Relaxed structures from a DFT study of cyclo[CCCHCHCH] adsorbed on Co/Si-terminated CoSi(100)

They can include metastable forms and reference structures, such as a clean host or a free molecule. Learned potentials proposed many of the starting structures, and made any amorphous part.

A slab (C5Co48H3Si48), relaxed in rev-vdW-DF2 with the first 48 atoms held:
104
Lattice="12.4992 0 0 -3.1248 9.3744 0 0 0 25" pbc="T T F"
Co 0 2.219 6
Co 6.25 2.219 6
Co 3.125 5.344 6
Co 9.374 5.344 6
Co 0 8.469 6
Co 6.25 8.469 6
Si 0.983 0 6.055
Si 7.232 0 6.055
Si 4.107 3.125 6.055
Si 10.357 3.125 6.055
Si 0.983 6.25 6.055
Si 7.232 6.25 6.055
Si 4.687 0.58 6.874
Si 10.937 0.58 6.874
Co 2.468 1.562 6.929
Co 8.718 1.562 6.929
Si 1.562 3.704 6.874
Si 7.812 3.704 6.874
Co -0.657 4.687 6.929
Co 5.593 4.687 6.929
Si -1.562 6.829 6.874
Si 4.687 6.829 6.874
Co 2.468 7.812 6.929
Co 8.718 7.812 6.929
Co 4.687 2.468 8.21
Co 10.937 2.468 8.21
Co 1.562 5.593 8.21
Co 7.812 5.593 8.21
Co -1.562 8.718 8.21
Co 4.687 8.718 8.21
Si 0.58 1.562 8.264
Si 6.829 1.562 8.264
Si 3.704 4.687 8.264
Si 9.954 4.687 8.264
Si 0.58 7.812 8.264
Si 6.829 7.812 8.264
Co 5.344 0 9.139
Co 11.594 0 9.139
Si 3.125 0.983 9.084
Si 9.374 0.983 9.084
Co 2.219 3.125 9.139
Co 8.469 3.125 9.139
Si 0 4.107 9.084
Si 6.25 4.107 9.084
Co -0.906 6.25 9.139
Co 5.344 6.25 9.139
Si 3.125 7.232 9.084
Si 9.374 7.232 9.084
Co 0.018 2.218 10.433
Co 6.262 2.217 10.42
Co 9.375 5.336 10.428
Co 3.131 5.354 10.418
Co 0.011 8.48 10.419
Co 6.275 8.461 10.419
Si 0.979 0.004 10.497
Si 4.103 3.126 10.489
Si 10.363 3.126 10.493
Si 7.225 6.232 10.518
Si 0.98 6.264 10.479
Si 4.12 9.372 10.478
Si 4.714 0.549 11.287
Si 10.958 0.568 11.308
Co 8.764 1.531 11.284
Si 1.566 3.709 11.32
Si 7.811 3.689 11.312
Co -0.645 4.663 11.311
Si -1.559 6.805 11.299
Si 4.704 6.824 11.291
Co 2.482 7.814 11.324
Co 8.727 7.776 11.32
Co 2.465 1.555 11.371
Co 5.612 4.637 11.355
Co 4.666 2.388 12.597
Co 10.994 2.503 12.62
Co 1.583 5.667 12.588
Co -1.547 8.692 12.597
Co 4.764 8.735 12.584
Si 3.687 4.76 12.712
Co 7.829 5.574 12.653
Si 6.929 1.543 12.757
Si 0.608 1.583 12.878
Si 9.973 4.668 12.856
Si 0.635 7.807 12.87
Si 6.873 7.787 12.882
Co 8.46 3.053 13.404
Co -0.916 6.197 13.412
Co 5.318 6.21 13.379
Co 8.476 9.327 13.409
Co 5.435 0.029 13.454
Si 3.085 0.792 13.46
Si 9.486 0.941 13.462
Co 2.258 3.161 13.493
Si 0.122 4.106 13.475
Si 3.224 7.243 13.493
Si 9.444 7.166 13.473
Si 6.281 3.973 13.657
C 4.957 2.901 14.596
C 4.833 1.444 14.669
C 3.716 3.489 15.158
C 3.473 1.173 15.291
H 3.632 4.531 15.467
C 2.831 2.477 15.561
H 3.343 0.315 15.957
H 1.973 2.618 16.218

A slab (C5Co48H3Si48), relaxed in rev-vdW-DF2 with the first 48 atoms held:
104
Lattice="12.4992 0 0 -3.1248 9.3744 0 0 0 25" pbc="T T F"
Co 0 2.219 6
Co 6.25 2.219 6
Co 3.125 5.344 6
Co 9.374 5.344 6
Co 0 8.469 6
Co 6.25 8.469 6
Si 0.983 0 6.055
Si 7.232 0 6.055
Si 4.107 3.125 6.055
Si 10.357 3.125 6.055
Si 0.983 6.25 6.055
Si 7.232 6.25 6.055
Si 4.687 0.58 6.874
Si 10.937 0.58 6.874
Co 2.468 1.562 6.929
Co 8.718 1.562 6.929
Si 1.562 3.704 6.874
Si 7.812 3.704 6.874
Co -0.657 4.687 6.929
Co 5.593 4.687 6.929
Si -1.562 6.829 6.874
Si 4.687 6.829 6.874
Co 2.468 7.812 6.929
Co 8.718 7.812 6.929
Co 4.687 2.468 8.21
Co 10.937 2.468 8.21
Co 1.562 5.593 8.21
Co 7.812 5.593 8.21
Co -1.562 8.718 8.21
Co 4.687 8.718 8.21
Si 0.58 1.562 8.264
Si 6.829 1.562 8.264
Si 3.704 4.687 8.264
Si 9.954 4.687 8.264
Si 0.58 7.812 8.264
Si 6.829 7.812 8.264
Co 5.344 0 9.139
Co 11.594 0 9.139
Si 3.125 0.983 9.084
Si 9.374 0.983 9.084
Co 2.219 3.125 9.139
Co 8.469 3.125 9.139
Si 0 4.107 9.084
Si 6.25 4.107 9.084
Co -0.906 6.25 9.139
Co 5.344 6.25 9.139
Si 3.125 7.232 9.084
Si 9.374 7.232 9.084
Co 0.012 2.225 10.441
Co 6.257 2.219 10.422
Co 3.138 5.335 10.421
Co 9.385 5.341 10.418
Co 0.012 8.467 10.421
Co 6.265 8.47 10.425
Si 0.985 0.007 10.494
Si 7.23 0.003 10.49
Si 4.11 3.122 10.498
Si 10.365 3.124 10.506
Si 0.979 6.241 10.497
Si 7.233 6.253 10.482
Si 4.698 0.57 11.299
Si 10.951 0.58 11.297
Co 2.49 1.534 11.314
Co 8.726 1.553 11.315
Si 1.58 3.696 11.302
Si 7.82 3.686 11.319
Co 5.619 4.656 11.314
Si -1.558 6.843 11.287
Si 4.691 6.809 11.299
Co 2.48 7.78 11.307
Co 8.731 7.802 11.291
Co -0.642 4.669 11.364
Co 4.754 2.488 12.618
Co 1.619 5.615 12.613
Co 7.851 5.626 12.6
Co -1.521 8.734 12.614
Co 4.716 8.714 12.593
Co 11.008 2.485 12.669
Si 9.945 4.761 12.747
Si 3.743 4.673 12.837
Si 0.605 7.787 12.834
Si 6.865 7.779 12.837
Si 0.627 1.55 12.876
Si 6.884 1.56 12.866
Si 9.437 0.857 13.406
Co 2.244 3.074 13.411
Co 5.345 6.187 13.409
Co 2.22 9.322 13.392
Co 8.441 9.338 13.415
Si 3.232 0.938 13.465
Co 8.529 3.086 13.486
Si 6.372 4.072 13.479
Co -0.99 6.253 13.463
Si 3.217 7.183 13.469
Si 9.411 7.242 13.482
Si 0.194 4.098 13.565
C 10.442 3.394 14.341
C -1.281 4.651 14.681
C 9.686 3.083 15.517
H 9.278 2.111 15.792
C -1.643 5.012 16.023
C 9.91 4.114 16.486
H -1.242 5.864 16.57
H 9.45 4.136 17.474

A slab (C5Co48H3Si48), relaxed in rev-vdW-DF2 with the first 48 atoms held:
104
Lattice="12.4992 0 0 -3.1248 9.3744 0 0 0 25" pbc="T T F"
Co 0 2.219 6
Co 6.25 2.219 6
Co 3.125 5.344 6
Co 9.374 5.344 6
Co 0 8.469 6
Co 6.25 8.469 6
Si 0.983 0 6.055
Si 7.232 0 6.055
Si 4.107 3.125 6.055
Si 10.357 3.125 6.055
Si 0.983 6.25 6.055
Si 7.232 6.25 6.055
Si 4.687 0.58 6.874
Si 10.937 0.58 6.874
Co 2.468 1.562 6.929
Co 8.718 1.562 6.929
Si 1.562 3.704 6.874
Si 7.812 3.704 6.874
Co -0.657 4.687 6.929
Co 5.593 4.687 6.929
Si -1.562 6.829 6.874
Si 4.687 6.829 6.874
Co 2.468 7.812 6.929
Co 8.718 7.812 6.929
Co 4.687 2.468 8.21
Co 10.937 2.468 8.21
Co 1.562 5.593 8.21
Co 7.812 5.593 8.21
Co -1.562 8.718 8.21
Co 4.687 8.718 8.21
Si 0.58 1.562 8.264
Si 6.829 1.562 8.264
Si 3.704 4.687 8.264
Si 9.954 4.687 8.264
Si 0.58 7.812 8.264
Si 6.829 7.812 8.264
Co 5.344 0 9.139
Co 11.594 0 9.139
Si 3.125 0.983 9.084
Si 9.374 0.983 9.084
Co 2.219 3.125 9.139
Co 8.469 3.125 9.139
Si 0 4.107 9.084
Si 6.25 4.107 9.084
Co -0.906 6.25 9.139
Co 5.344 6.25 9.139
Si 3.125 7.232 9.084
Si 9.374 7.232 9.084
Co 0.009 2.213 10.423
Co 6.256 2.203 10.427
Co 9.393 5.345 10.42
Co 3.149 5.372 10.426
Co 0.019 8.48 10.407
Co 6.261 8.461 10.411
Si 4.111 3.129 10.471
Si 10.359 3.124 10.484
Si 0.992 6.296 10.526
Si 7.238 6.256 10.489
Si -2.139 9.364 10.497
Si 4.09 9.361 10.515
Si 4.676 0.572 11.342
Si 10.938 0.567 11.296
Co 8.725 1.526 11.306
Co 2.462 1.562 11.264
Si 1.556 3.726 11.279
Si 7.82 3.691 11.288
Co 5.614 4.642 11.295
Co -0.639 4.673 11.297
Si -1.539 6.823 11.312
Si 4.706 6.827 11.291
Co 8.754 7.793 11.311
Co 2.402 7.852 11.513
Co 4.719 2.483 12.591
Co 10.967 2.484 12.599
Co 1.61 5.605 12.623
Co 7.867 5.61 12.586
Co -1.474 8.729 12.64
Co 4.734 8.715 12.609
Si 0.595 1.566 12.837
Si 6.851 1.578 12.815
Si 9.965 4.644 12.801
Si 6.874 7.813 12.841
Si 3.761 4.645 12.857
Si 0.582 7.734 13.198
Si 3.083 1.052 13.387
Co 2.179 3.12 13.391
Co 8.459 3.063 13.4
Co -0.987 6.142 13.428
Co 5.43 6.169 13.351
Co 8.469 9.332 13.4
Si 9.473 0.941 13.469
Si 0.073 4.07 13.456
Si 6.365 4.055 13.465
Si 3.345 6.978 13.539
Si 9.457 7.207 13.481
Co 5.331 0.228 13.845
C 1.248 8.182 14.93
C 2.674 7.949 14.974
C 4.154 0.083 15.575
C 3.306 9.079 15.609
H 3.186 0.529 15.816
H 4.377 9.213 15.754
C 5.423 0.634 15.964
H 5.576 1.598 16.446

A slab (C5Co48H3Si48), relaxed in rev-vdW-DF2 with the first 48 atoms held:
104
Lattice="12.4992 0 0 -3.1248 9.3744 0 0 0 25" pbc="T T F"
Co 0 2.219 6
Co 6.25 2.219 6
Co 3.125 5.344 6
Co 9.374 5.344 6
Co 0 8.469 6
Co 6.25 8.469 6
Si 0.983 0 6.055
Si 7.232 0 6.055
Si 4.107 3.125 6.055
Si 10.357 3.125 6.055
Si 0.983 6.25 6.055
Si 7.232 6.25 6.055
Si 4.687 0.58 6.874
Si 10.937 0.58 6.874
Co 2.468 1.562 6.929
Co 8.718 1.562 6.929
Si 1.562 3.704 6.874
Si 7.812 3.704 6.874
Co -0.657 4.687 6.929
Co 5.593 4.687 6.929
Si -1.562 6.829 6.874
Si 4.687 6.829 6.874
Co 2.468 7.812 6.929
Co 8.718 7.812 6.929
Co 4.687 2.468 8.21
Co 10.937 2.468 8.21
Co 1.562 5.593 8.21
Co 7.812 5.593 8.21
Co -1.562 8.718 8.21
Co 4.687 8.718 8.21
Si 0.58 1.562 8.264
Si 6.829 1.562 8.264
Si 3.704 4.687 8.264
Si 9.954 4.687 8.264
Si 0.58 7.812 8.264
Si 6.829 7.812 8.264
Co 5.344 0 9.139
Co 11.594 0 9.139
Si 3.125 0.983 9.084
Si 9.374 0.983 9.084
Co 2.219 3.125 9.139
Co 8.469 3.125 9.139
Si 0 4.107 9.084
Si 6.25 4.107 9.084
Co -0.906 6.25 9.139
Co 5.344 6.25 9.139
Si 3.125 7.232 9.084
Si 9.374 7.232 9.084
Co -0.001 2.214 10.425
Co 6.266 2.237 10.431
Co 3.141 5.346 10.416
Co 9.403 5.333 10.419
Co 0.015 8.469 10.426
Co 6.253 8.466 10.419
Si 0.986 0.005 10.489
Si 7.222 0.006 10.5
Si 4.11 3.143 10.482
Si 10.35 3.11 10.517
Si 7.25 6.244 10.472
Si 0.983 6.251 10.489
Si 4.688 0.589 11.302
Si 10.925 0.567 11.305
Co 2.474 1.54 11.306
Si 1.568 3.68 11.294
Si 7.837 3.7 11.304
Co -0.639 4.656 11.317
Co 5.609 4.7 11.345
Si -1.54 6.818 11.3
Si 4.706 6.792 11.3
Co 8.771 7.778 11.275
Co 8.718 1.515 11.371
Co 2.465 7.798 11.352
Co 4.708 2.541 12.587
Co 10.958 2.455 12.649
Co 1.583 5.564 12.591
Co 7.897 5.614 12.583
Co 4.676 8.61 12.596
Co -1.5 8.752 12.606
Si 6.909 7.775 12.711
Si 6.823 1.69 12.812
Si 0.623 7.853 12.838
Si 0.602 1.545 12.87
Si 3.761 4.664 12.873
Si 10.01 4.667 12.87
Co 2.208 3.074 13.407
Co 8.458 3.103 13.412
Co -0.888 6.214 13.399
Si 3.111 7.005 13.445
Co 8.463 9.299 13.368
Co 5.412 0.101 13.453
Si 3.24 0.98 13.473
Si 0.072 4.046 13.469
Si 6.363 4.128 13.52
Co 5.424 6.223 13.53
Si 9.492 7.199 13.455
Si 9.411 0.894 13.65
C 3.74 8.867 14.598
C 5.185 8.974 14.572
C 5.744 7.71 15.144
C 3.403 7.526 15.242
C 4.703 6.845 15.524
H 6.777 7.607 15.482
H 2.57 7.467 15.948
H 4.811 5.998 16.2

A slab (C5Co48H3Si48), relaxed in rev-vdW-DF2 with the first 48 atoms held:
104
Lattice="12.4992 0 0 -3.1248 9.3744 0 0 0 25" pbc="T T F"
Co 0 2.219 6
Co 6.25 2.219 6
Co 3.125 5.344 6
Co 9.374 5.344 6
Co 0 8.469 6
Co 6.25 8.469 6
Si 0.983 0 6.055
Si 7.232 0 6.055
Si 4.107 3.125 6.055
Si 10.357 3.125 6.055
Si 0.983 6.25 6.055
Si 7.232 6.25 6.055
Si 4.687 0.58 6.874
Si 10.937 0.58 6.874
Co 2.468 1.562 6.929
Co 8.718 1.562 6.929
Si 1.562 3.704 6.874
Si 7.812 3.704 6.874
Co -0.657 4.687 6.929
Co 5.593 4.687 6.929
Si -1.562 6.829 6.874
Si 4.687 6.829 6.874
Co 2.468 7.812 6.929
Co 8.718 7.812 6.929
Co 4.687 2.468 8.21
Co 10.937 2.468 8.21
Co 1.562 5.593 8.21
Co 7.812 5.593 8.21
Co -1.562 8.718 8.21
Co 4.687 8.718 8.21
Si 0.58 1.562 8.264
Si 6.829 1.562 8.264
Si 3.704 4.687 8.264
Si 9.954 4.687 8.264
Si 0.58 7.812 8.264
Si 6.829 7.812 8.264
Co 5.344 0 9.139
Co 11.594 0 9.139
Si 3.125 0.983 9.084
Si 9.374 0.983 9.084
Co 2.219 3.125 9.139
Co 8.469 3.125 9.139
Si 0 4.107 9.084
Si 6.25 4.107 9.084
Co -0.906 6.25 9.139
Co 5.344 6.25 9.139
Si 3.125 7.232 9.084
Si 9.374 7.232 9.084
Co 0.015 2.219 10.425
Co 6.287 2.231 10.413
Co 3.134 5.347 10.42
Co 9.383 5.337 10.431
Co 0.003 8.469 10.428
Co 6.269 8.464 10.425
Si 0.977 0.002 10.508
Si 7.242 0.005 10.481
Si 4.116 3.126 10.47
Si 10.361 3.121 10.502
Si 7.228 6.238 10.512
Si 0.976 6.255 10.476
Si 4.689 0.552 11.286
Si 10.952 0.564 11.304
Co 8.748 1.534 11.311
Co 2.465 1.562 11.335
Si 1.573 3.688 11.322
Si 7.833 3.693 11.306
Co -0.639 4.655 11.326
Si -1.561 6.816 11.308
Si 4.71 6.841 11.304
Co 2.479 7.801 11.286
Co 8.73 7.775 11.321
Co 5.597 4.669 11.364
Co 4.745 2.417 12.521
Co 11.015 2.481 12.622
Co 1.577 5.629 12.579
Co 7.825 5.579 12.644
Co -1.517 8.736 12.629
Co 4.725 8.743 12.597
Si 3.697 4.75 12.714
Si 6.864 1.539 12.842
Si 0.659 1.571 12.902
Si 9.974 4.665 12.859
Si 0.605 7.801 12.85
Si 6.848 7.767 12.867
Co 8.474 3.054 13.411
Co -0.912 6.193 13.412
Co 2.208 9.326 13.411
Co 8.467 9.323 13.399
Si 3.234 0.936 13.485
Si 9.481 0.931 13.462
Co 2.41 3.115 13.528
Si 6.331 3.976 13.549
Si 0.109 4.073 13.495
Co 5.263 6.232 13.524
Si 3.17 7.238 13.453
Si 9.458 7.182 13.472
C 3.534 4.135 14.774
C 4.997 4.559 14.765
C 5.148 5.592 15.739
C 2.944 4.907 15.824
H 1.888 4.877 16.087
H 6.1 5.982 16.098
C 3.891 5.747 16.402
H 3.706 6.434 17.229
